Relaxed structures: Im-3m Nb(110) on Ia-3 Gd2O3(110)

22 cells of Nb(110) on 2 of Gd2O3(110), with [1-13] along [001]; the film is strained by −1.9% and −1.9% in the plane and +3.2% along its normal. The learned potential PET-MAD placed the film on the substrate, for up to three pairs of terminations. DFT then relaxed up to 6 Å on each side of the interface, with the rest of the substrate held and the rest of the film rigid, and the same atoms of each slab alone.

The strained slab of Im-3m Nb(110) alone (Nb110), relaxed in r2SCAN+rVV10:
110
Lattice="6.1873 8.7502 0 -12.3746 8.7502 0 0 0 22.4" pbc="T T F"
Nb -0.62 2.563 6.495
Nb 1.911 3.756 6.495
Nb -2.589 4.551 6.495
Nb -7.089 5.347 6.495
Nb -0.058 5.745 6.495
Nb -4.558 6.54 6.495
Nb 2.473 6.938 6.495
Nb -9.058 7.336 6.495
Nb -2.027 7.733 6.495
Nb 5.004 8.131 6.495
Nb -6.527 8.529 6.495
Nb 0.505 8.927 6.495
Nb -11.026 9.324 6.495
Nb -3.995 9.722 6.495
Nb 3.036 10.12 6.495
Nb -8.495 10.518 6.495
Nb -1.464 10.915 6.495
Nb -5.964 11.711 6.495
Nb 1.067 12.108 6.495
Nb -3.433 12.904 6.495
Nb -7.933 13.699 6.495
Nb -5.402 14.893 6.495
Nb -0.902 0.973 8.803
Nb -2.871 2.961 8.803
Nb -0.34 4.154 8.803
Nb -4.84 4.95 8.803
Nb 2.191 5.348 8.803
Nb -2.309 6.143 8.803
Nb -6.808 6.939 8.803
Nb 0.223 7.336 8.803
Nb -4.277 8.132 8.803
Nb 2.754 8.529 8.803
Nb -8.777 8.927 8.803
Nb -1.746 9.325 8.803
Nb -6.246 10.12 8.803
Nb 0.785 10.518 8.803
Nb -10.746 10.916 8.803
Nb -3.715 11.314 8.803
Nb -8.215 12.109 8.803
Nb -1.184 12.507 8.803
Nb -5.683 13.302 8.803
Nb -3.152 14.496 8.803
Nb -7.652 15.291 8.803
Nb -5.121 16.484 8.803
Nb -0.621 2.564 11.197
Nb 1.91 3.757 11.197
Nb -2.59 4.553 11.197
Nb -7.09 5.348 11.197
Nb -0.059 5.746 11.197
Nb -4.559 6.542 11.197
Nb 2.473 6.939 11.197
Nb -9.058 7.337 11.197
Nb -2.027 7.735 11.197
Nb 5.004 8.133 11.197
Nb -6.527 8.53 11.197
Nb 0.504 8.928 11.197
Nb -11.027 9.326 11.197
Nb -3.996 9.723 11.197
Nb 3.035 10.121 11.197
Nb -8.496 10.519 11.197
Nb -1.465 10.917 11.197
Nb -5.965 11.712 11.197
Nb 1.066 12.11 11.197
Nb -3.434 12.905 11.197
Nb -7.933 13.701 11.197
Nb -5.402 14.894 11.197
Nb -0.904 0.973 13.604
Nb -2.873 2.961 13.604
Nb -0.341 4.154 13.604
Nb -4.841 4.95 13.604
Nb 2.19 5.348 13.604
Nb -2.31 6.143 13.604
Nb -6.81 6.939 13.604
Nb 0.221 7.336 13.604
Nb -4.279 8.132 13.604
Nb 2.752 8.529 13.604
Nb -8.779 8.927 13.604
Nb -1.748 9.325 13.604
Nb -6.247 10.12 13.604
Nb 0.784 10.518 13.604
Nb -10.747 10.916 13.604
Nb -3.716 11.314 13.604
Nb -8.216 12.109 13.604
Nb -1.185 12.507 13.604
Nb -5.685 13.302 13.604
Nb -3.154 14.496 13.604
Nb -7.654 15.291 13.604
Nb -5.122 16.484 13.604
Nb -0.625 2.561 15.888
Nb 1.906 3.755 15.888
Nb -2.594 4.55 15.888
Nb -7.093 5.346 15.888
Nb -0.062 5.743 15.888
Nb -4.562 6.539 15.888
Nb 2.469 6.936 15.888
Nb -9.062 7.334 15.888
Nb -2.031 7.732 15.888
Nb 5 8.13 15.888
Nb -6.531 8.527 15.888
Nb 0.5 8.925 15.888
Nb -11.031 9.323 15.888
Nb -4 9.721 15.888
Nb 3.031 10.118 15.888
Nb -8.499 10.516 15.888
Nb -1.468 10.914 15.888
Nb -5.968 11.709 15.888
Nb 1.063 12.107 15.888
Nb -3.437 12.902 15.888
Nb -7.937 13.698 15.888
Nb -5.406 14.891 15.888

The interface (Gd80Nb110O120), relaxed in r2SCAN+rVV10:
310
Lattice="6.1873 8.7502 0 -12.3746 8.7502 0 0 0 43.2" pbc="T T F"
O 0.876 4.303 7.134
O -2.218 13.053 7.134
O -8.52 11.083 7.2
O 0.761 11.083 7.2
Gd -8.03 8.959 7.334
Gd 1.25 8.959 7.334
O -2.565 5.975 7.365
O -6.801 7.079 7.414
O 2.48 7.079 7.414
O -5.659 14.725 7.365
Gd 1.564 2.264 7.508
Gd -4.621 6.597 7.523
Gd 4.66 6.597 7.523
Gd -1.53 11.014 7.508
O -0.645 2.017 7.705
Gd -1.237 4.229 7.67
O -10.089 8.773 7.735
O -0.808 8.773 7.735
O -3.738 10.767 7.705
Gd -4.33 12.979 7.67
Gd -7.53 5.41 8.828
Gd 1.751 5.41 8.828
O -3.969 7.934 9.041
O 5.312 7.934 9.041
O -5.194 5.288 9.105
Gd -1.749 7.345 9.118
O -7.052 9.601 9.116
O 2.229 9.601 9.116
O -8.288 14.038 9.105
Gd -4.843 16.096 9.118
Gd -7.906 11.785 9.209
Gd 1.375 11.785 9.209
O -2.598 3.417 9.339
O -5.691 12.168 9.339
Gd -1.718 1.28 9.44
O 2.132 3.162 9.409
O -0.466 5.474 9.353
Gd -4.812 10.03 9.44
O -0.961 11.912 9.409
O -3.559 14.224 9.353
O -7.184 6.539 10.832
O 2.097 6.539 10.832
O -10.02 8.64 10.752
O -0.739 8.64 10.752
Gd -4.848 6.729 10.878
Gd 4.433 6.729 10.878
O -0.471 2.337 11.01
O -3.565 11.087 11.01
Gd -1.538 4.38 11.091
Gd -7.742 8.751 11.103
Gd 1.539 8.751 11.103
Gd -4.632 13.13 11.091
O -2.618 6.421 11.152
O -5.712 15.171 11.152
Gd -10.624 10.786 11.317
Gd -1.343 10.786 11.317
O -8.28 10.966 11.326
O 1.001 10.966 11.326
O -5.444 8.827 11.409
O 3.837 8.827 11.409
Gd -10.634 7.519 12.691
Gd -1.353 7.519 12.691
O -2.605 3.268 12.763
O -5.177 5.64 12.776
O -5.699 12.018 12.763
O -8.271 14.39 12.776
Gd -1.353 1.368 12.929
O -0.489 5.318 12.857
Gd -7.54 5.743 12.929
Gd 1.741 5.743 12.929
Gd -4.447 10.118 12.929
O -3.582 14.069 12.857
O 2.083 3.5 13.001
O -1.01 12.25 13.001
O -8.425 7.937 13.082
O 0.856 7.937 13.082
O -11.519 9.571 13.095
O -2.238 9.571 13.095
Gd -4.835 3.418 13.166
Gd -7.928 12.169 13.166
O -5.331 8.743 14.504
O 3.95 8.743 14.504
Gd -1.741 4.512 14.586
O -2.355 6.801 14.598
Gd -4.835 13.262 14.586
O -5.448 15.552 14.598
O -8.542 10.623 14.729
O 0.739 10.623 14.729
Gd 1.547 2.188 14.823
Gd -4.641 6.563 14.823
Gd 4.641 6.563 14.823
Gd -1.547 10.938 14.823
O -0.739 2.502 14.918
O -3.833 11.252 14.918
O -6.926 6.324 15.048
O 2.355 6.324 15.048
O -3.95 4.383 15.143
Gd -7.54 8.613 15.061
Gd 1.741 8.613 15.061
O -7.043 13.133 15.143
Gd -1.353 0.957 16.48
Gd -4.447 9.707 16.48
O 2.238 3.554 16.552
O -0.856 5.189 16.565
O -11.365 9.626 16.646
O -2.084 9.626 16.646
O -0.856 12.304 16.552
O -3.95 13.939 16.565
Gd -1.741 7.382 16.718
Gd -7.928 11.757 16.718
Gd 1.353 11.757 16.718
Gd -4.835 16.132 16.718
O -8.792 7.807 16.79
O 0.489 7.807 16.79
O -4.104 7.485 16.871
O 5.177 7.485 16.871
O -6.676 9.857 16.884
O 2.605 9.857 16.884
Gd -7.928 5.606 16.955
Gd 1.353 5.606 16.955
O -3.833 4.3 18.293
O -6.926 13.05 18.293
O -1.01 2.14 18.387
Gd 1.353 2.325 18.375
O -4.104 10.891 18.387
Gd -1.741 11.075 18.375
O -6.676 6.7 18.518
O 2.605 6.7 18.518
Gd -1.547 4.375 18.612
Gd -7.734 8.75 18.612
Gd 1.547 8.75 18.612
Gd -4.641 13.125 18.612
O -8.792 10.8 18.707
O 0.489 10.8 18.707
Gd -4.447 6.426 18.85
O -2.084 6.61 18.837
Gd -7.54 15.176 18.85
O -5.177 15.36 18.837
O 0.739 4.45 18.932
O -2.355 13.201 18.932
Gd -4.439 3.143 20.264
O 0.492 7.641 20.33
Gd -7.549 11.885 20.258
O -8.802 7.638 20.357
O -6.682 9.695 20.45
O 2.601 9.691 20.43
O -11.376 9.996 20.392
O -2.068 10.076 20.357
Gd -1.355 1.331 20.478
Gd 1.736 5.723 20.499
Gd -7.498 5.761 20.501
Gd -4.443 10.146 20.477
O 5.153 7.838 20.617
O -4.073 7.893 20.587
O -2.224 3.56 20.661
O -5.285 5.205 20.691
Gd -1.738 7.859 20.69
O -5.336 12.347 20.663
O -8.453 13.919 20.675
Gd -4.867 16.526 20.759
O -8.703 11.071 22.053
O -2.184 13.236 22.134
O 0.85 4.314 22.158
Gd -7.959 8.851 22.18
Gd 1.342 8.878 22.16
O 0.768 11.169 22.154
O -2.257 6.283 22.285
O -6.801 6.949 22.414
O 2.307 6.857 22.449
Gd -1.503 11.053 22.444
O -5.54 15.005 22.36
Gd 4.555 6.489 22.483
Gd -4.574 6.571 22.469
O -3.746 10.849 22.495
O -0.796 1.918 22.574
Gd 1.464 2.073 22.563
Gd -1.367 4.23 22.599
O -0.859 8.847 22.639
Gd -4.426 13.057 22.682
O -10.201 8.666 22.765
Gd 1.694 5.329 23.998
Gd -7.46 5.535 24.033
Gd -7.927 11.705 24.043
Gd -1.685 7.499 24.133
O -6.974 9.561 24.14
O -3.876 7.986 24.182
Gd -4.808 10.029 24.19
O -8.499 13.866 24.238
O -2.534 3.467 24.267
O -4.998 5.263 24.282
O 5.016 7.784 24.298
O 2.055 9.43 24.272
Gd 4.281 9.93 24.346
Gd 1.378 11.717 24.279
O -5.779 12.183 24.263
Gd -4.992 16.106 24.29
O -0.889 12.11 24.439
O -3.55 14.305 24.437
O 2.081 2.989 24.727
O -0.54 5.577 24.917
Nb -1.947 4.138 26.235
Nb -4.548 5.435 26.342
Nb 4.133 7.391 26.329
Nb 1.563 8.748 26.261
Nb -6.877 9.413 26.346
Nb -4.007 8.053 26.45
Nb 0.775 3.064 26.504
Nb -6.048 12.134 26.489
Nb -1.034 12.31 26.52
Nb -8.728 13.536 26.539
Nb -3.47 13.803 26.464
Nb -9.173 10.731 26.695
Nb 1.02 5.941 26.754
Nb -1.544 6.871 26.864
Nb -1.158 9.545 26.864
Nb -6.987 6.582 27.018
Nb -9.385 7.916 26.979
Nb -11.829 9.039 26.992
Nb -3.702 10.834 26.964
Nb -5.888 14.87 27.134
Nb -1.908 1.458 27.199
Nb 1.587 11.436 27.171
Nb 2.183 3.904 29.013
Nb 2.492 6.586 29.048
Nb -5.216 10.119 29.024
Nb -7.66 11.42 29.019
Nb -5.773 4.616 29.09
Nb -0.378 5.039 29.058
Nb -2.941 6.198 29.077
Nb -5.446 7.373 29.055
Nb -0.033 7.721 29.091
Nb -7.962 8.663 29.135
Nb -2.649 8.896 29.115
Nb -4.843 12.868 29.115
Nb -7.418 14.13 29.115
Nb -2.089 14.49 29.147
Nb -0.59 2.309 29.198
Nb -3.161 3.483 29.155
Nb 5.274 8.161 29.163
Nb 2.707 9.331 29.168
Nb -10.473 9.874 29.155
Nb 0.149 10.525 29.167
Nb -2.357 11.693 29.153
Nb -4.534 15.741 29.219
Nb 0.752 3.011 31.517
Nb -1.779 4.204 31.517
Nb -4.31 5.397 31.517
Nb 1.033 5.795 31.517
Nb -6.842 6.59 31.517
Nb -1.498 6.988 31.517
Nb 3.846 7.386 31.517
Nb -9.373 7.784 31.517
Nb -4.029 8.181 31.517
Nb 1.315 8.579 31.517
Nb -11.904 8.977 31.517
Nb -6.56 9.375 31.517
Nb -1.217 9.772 31.517
Nb 4.127 10.17 31.517
Nb -9.091 10.568 31.517
Nb -3.748 10.966 31.517
Nb 1.596 11.363 31.517
Nb -6.279 12.159 31.517
Nb -0.936 12.556 31.517
Nb -8.81 13.352 31.517
Nb -3.467 13.75 31.517
Nb -5.998 14.943 31.517
Nb -0.654 2.214 33.924
Nb -3.186 3.407 33.924
Nb 2.158 3.805 33.924
Nb -5.717 4.6 33.924
Nb -0.373 4.998 33.924
Nb -2.904 6.191 33.924
Nb 2.439 6.589 33.924
Nb -5.436 7.384 33.924
Nb -0.092 7.782 33.924
Nb 5.252 8.18 33.924
Nb -7.967 8.578 33.924
Nb -2.623 8.975 33.924
Nb 2.721 9.373 33.924
Nb -10.498 9.771 33.924
Nb -5.154 10.168 33.924
Nb 0.189 10.566 33.924
Nb -7.685 11.362 33.924
Nb -2.342 11.759 33.924
Nb -4.873 12.953 33.924
Nb -7.404 14.146 33.924
Nb -2.061 14.544 33.924
Nb -4.592 15.737 33.924
Nb 0.75 3.006 36.208
Nb -1.781 4.2 36.208
Nb -4.312 5.393 36.208
Nb 1.032 5.791 36.208
Nb -6.843 6.586 36.208
Nb -1.499 6.984 36.208
Nb 3.844 7.382 36.208
Nb -9.374 7.779 36.208
Nb -4.031 8.177 36.208
Nb 1.313 8.575 36.208
Nb -11.905 8.973 36.208
Nb -6.562 9.37 36.208
Nb -1.218 9.768 36.208
Nb 4.125 10.166 36.208
Nb -9.093 10.563 36.208
Nb -3.749 10.961 36.208
Nb 1.594 11.359 36.208
Nb -6.281 12.154 36.208
Nb -0.937 12.552 36.208
Nb -8.812 13.348 36.208
Nb -3.468 13.745 36.208
Nb -5.999 14.938 36.208
